Relaxed structures: Ag3InAl2Se6

In Ag3InAl2Se6, a fraction x of the Ag atoms was replaced by Li. Every composition used one cell of 24 atoms with 6 of these sites, and the atoms and the lattice relaxed.

Ag3InAl2Se6 (I-4), relaxed in r2SCAN+D3(BJ):
{"group": "I-4", "cell": {"a": 6.02, "c": 33.51}, "sites": [["Ag", "2a", 0, 0, 0], ["Ag", "2c", 0, 0.5, 0.25], ["Ag", "4e", 0, 0, 0.3365], ["Ag", "4f", 0, 0.5, 0.5791], ["Al", "2b", 0, 0, 0.5], ["Al", "2d", 0, 0.5, 0.75], ["Al", "4f", 0, 0.5, 0.0804], ["In", "4e", 0, 0, 0.1659], ["Se", "8g", 0.213, 0.7483, 0.4601], ["Se", "8g", 0.2266, 0.7389, 0.1199], ["Se", "8g", 0.2314, 0.7323, 0.7902]]}

LiAg5In2Al4Se12 (I-4), relaxed in PBEsol:
{"group": "I-4", "cell": {"a": 5.951, "c": 33.752}, "sites": [["Ag", "2c", 0, 0.5, 0.25], ["Ag", "4e", 0, 0, 0.3364], ["Ag", "4f", 0, 0.5, 0.577], ["Al", "2b", 0, 0, 0.5], ["Al", "2d", 0, 0.5, 0.75], ["Al", "4f", 0, 0.5, 0.0799], ["In", "4e", 0, 0, 0.165], ["Li", "2a", 0, 0, 0], ["Se", "8g", 0.2221, 0.7417, 0.4618], ["Se", "8g", 0.2338, 0.2631, 0.7095], ["Se", "8g", 0.2355, 0.7394, 0.1192]]}

LiAg5In2Al4Se12 (I-4), relaxed in r2SCAN:
{"group": "I-4", "cell": {"a": 6.033, "c": 33.641}, "sites": [["Ag", "2c", 0, 0.5, 0.25], ["Ag", "4e", 0, 0, 0.3365], ["Ag", "4f", 0, 0.5, 0.5773], ["Al", "2b", 0, 0, 0.5], ["Al", "2d", 0, 0.5, 0.75], ["Al", "4f", 0, 0.5, 0.0793], ["In", "4e", 0, 0, 0.1649], ["Li", "2a", 0, 0, 0], ["Se", "8g", 0.2168, 0.7418, 0.462], ["Se", "8g", 0.2278, 0.738, 0.1191], ["Se", "8g", 0.2297, 0.7335, 0.7904]]}

LiAg5In2Al4Se12 (I-4), relaxed in r2SCAN+D3(BJ):
{"group": "I-4", "cell": {"a": 5.999, "c": 33.418}, "sites": [["Ag", "2c", 0, 0.5, 0.25], ["Ag", "4e", 0, 0, 0.3366], ["Ag", "4f", 0, 0.5, 0.577], ["Al", "2b", 0, 0, 0.5], ["Al", "2d", 0, 0.5, 0.75], ["Al", "4f", 0, 0.5, 0.0792], ["In", "4e", 0, 0, 0.1648], ["Li", "2a", 0, 0, 0], ["Se", "8g", 0.2182, 0.7408, 0.4622], ["Se", "8g", 0.2289, 0.7381, 0.1189], ["Se", "8g", 0.2307, 0.7334, 0.7905]]}

Li3Ag3In2Al4Se12 (I-4), relaxed in PBEsol:
{"group": "I-4", "cell": {"a": 5.905, "c": 33.596}, "sites": [["Ag", "2c", 0, 0.5, 0.25], ["Ag", "4f", 0, 0.5, 0.5795], ["Al", "2b", 0, 0, 0.5], ["Al", "2d", 0, 0.5, 0.75], ["Al", "4f", 0, 0.5, 0.0804], ["In", "4e", 0, 0, 0.1657], ["Li", "2a", 0, 0, 0], ["Li", "4e", 0, 0, 0.3358], ["Se", "8g", 0.2248, 0.7423, 0.4613], ["Se", "8g", 0.2268, 0.2579, 0.7087], ["Se", "8g", 0.2317, 0.2614, 0.3787]]}

Li3Ag3In2Al4Se12 (I-4), relaxed in r2SCAN:
{"group": "I-4", "cell": {"a": 5.975, "c": 33.525}, "sites": [["Ag", "2c", 0, 0.5, 0.25], ["Ag", "4f", 0, 0.5, 0.5798], ["Al", "2b", 0, 0, 0.5], ["Al", "2d", 0, 0.5, 0.75], ["Al", "4f", 0, 0.5, 0.0802], ["In", "4e", 0, 0, 0.1657], ["Li", "2a", 0, 0, 0], ["Li", "4e", 0, 0, 0.3358], ["Se", "8g", 0.2195, 0.7417, 0.4614], ["Se", "8g", 0.2252, 0.2633, 0.7086], ["Se", "8g", 0.2298, 0.2671, 0.3786]]}

Li3Ag3In2Al4Se12 (I-4), relaxed in r2SCAN+D3(BJ):
{"group": "I-4", "cell": {"a": 5.935, "c": 33.309}, "sites": [["Ag", "2c", 0, 0.5, 0.25], ["Ag", "4f", 0, 0.5, 0.5798], ["Al", "2b", 0, 0, 0.5], ["Al", "2d", 0, 0.5, 0.75], ["Al", "4f", 0, 0.5, 0.0803], ["In", "4e", 0, 0, 0.1658], ["Li", "2a", 0, 0, 0], ["Li", "4e", 0, 0, 0.3359], ["Se", "8g", 0.2213, 0.7408, 0.4616], ["Se", "8g", 0.224, 0.2612, 0.7084], ["Se", "8g", 0.229, 0.2653, 0.3784]]}

Li5AgIn2Al4Se12 (I-4), relaxed in PBEsol:
{"group": "I-4", "cell": {"a": 5.892, "c": 33.254}, "sites": [["Ag", "2a", 0, 0, 0], ["Al", "2b", 0, 0, 0.5], ["Al", "2d", 0, 0.5, 0.75], ["Al", "4f", 0, 0.5, 0.0814], ["In", "4e", 0, 0, 0.1665], ["Li", "2c", 0, 0.5, 0.25], ["Li", "4e", 0, 0, 0.3355], ["Li", "4f", 0, 0.5, 0.5811], ["Se", "8g", 0.2255, 0.7547, 0.4583], ["Se", "8g", 0.232, 0.2531, 0.7102], ["Se", "8g", 0.2381, 0.2585, 0.379]]}

Li5AgIn2Al4Se12 (I-4), relaxed in r2SCAN:
{"group": "I-4", "cell": {"a": 5.936, "c": 33.363}, "sites": [["Ag", "2a", 0, 0, 0], ["Al", "2b", 0, 0, 0.5], ["Al", "2d", 0, 0.5, 0.75], ["Al", "4f", 0, 0.5, 0.0814], ["In", "4e", 0, 0, 0.1666], ["Li", "2c", 0, 0.5, 0.25], ["Li", "4e", 0, 0, 0.3355], ["Li", "4f", 0, 0.5, 0.581], ["Se", "8g", 0.2205, 0.7555, 0.4582], ["Se", "8g", 0.2315, 0.2567, 0.7102], ["Se", "8g", 0.2376, 0.7378, 0.121]]}

Li5AgIn2Al4Se12 (I-4), relaxed in r2SCAN+D3(BJ):
{"group": "I-4", "cell": {"a": 5.889, "c": 33.185}, "sites": [["Ag", "2a", 0, 0, 0], ["Al", "2b", 0, 0, 0.5], ["Al", "2d", 0, 0.5, 0.75], ["Al", "4f", 0, 0.5, 0.0816], ["In", "4e", 0, 0, 0.1667], ["Li", "2c", 0, 0.5, 0.25], ["Li", "4e", 0, 0, 0.3356], ["Li", "4f", 0, 0.5, 0.5812], ["Se", "8g", 0.2224, 0.7564, 0.458], ["Se", "8g", 0.2311, 0.2536, 0.7102], ["Se", "8g", 0.2381, 0.26, 0.3789]]}

Li3InAl2Se6 (I-4), relaxed in PBEsol:
{"group": "I-4", "cell": {"a": 5.882, "c": 33.078}, "sites": [["Al", "2b", 0, 0, 0.5], ["Al", "2d", 0, 0.5, 0.75], ["Al", "4f", 0, 0.5, 0.0804], ["In", "4e", 0, 0, 0.1657], ["Li", "2a", 0, 0, 0], ["Li", "2c", 0, 0.5, 0.25], ["Li", "4e", 0, 0, 0.3357], ["Li", "4f", 0, 0.5, 0.5797], ["Se", "8g", 0.2298, 0.7484, 0.4601], ["Se", "8g", 0.2327, 0.2533, 0.7099], ["Se", "8g", 0.2373, 0.257, 0.3798]]}

Li3InAl2Se6 (I-4), relaxed in r2SCAN+D3(BJ):
{"group": "I-4", "cell": {"a": 5.859, "c": 33.111}, "sites": [["Al", "2b", 0, 0, 0.5], ["Al", "2d", 0, 0.5, 0.75], ["Al", "4f", 0, 0.5, 0.0803], ["In", "4e", 0, 0, 0.1657], ["Li", "2a", 0, 0, 0], ["Li", "2c", 0, 0.5, 0.25], ["Li", "4e", 0, 0, 0.3358], ["Li", "4f", 0, 0.5, 0.5797], ["Se", "8g", 0.2293, 0.7483, 0.4601], ["Se", "8g", 0.2319, 0.2535, 0.7098], ["Se", "8g", 0.2368, 0.2575, 0.3799]]}
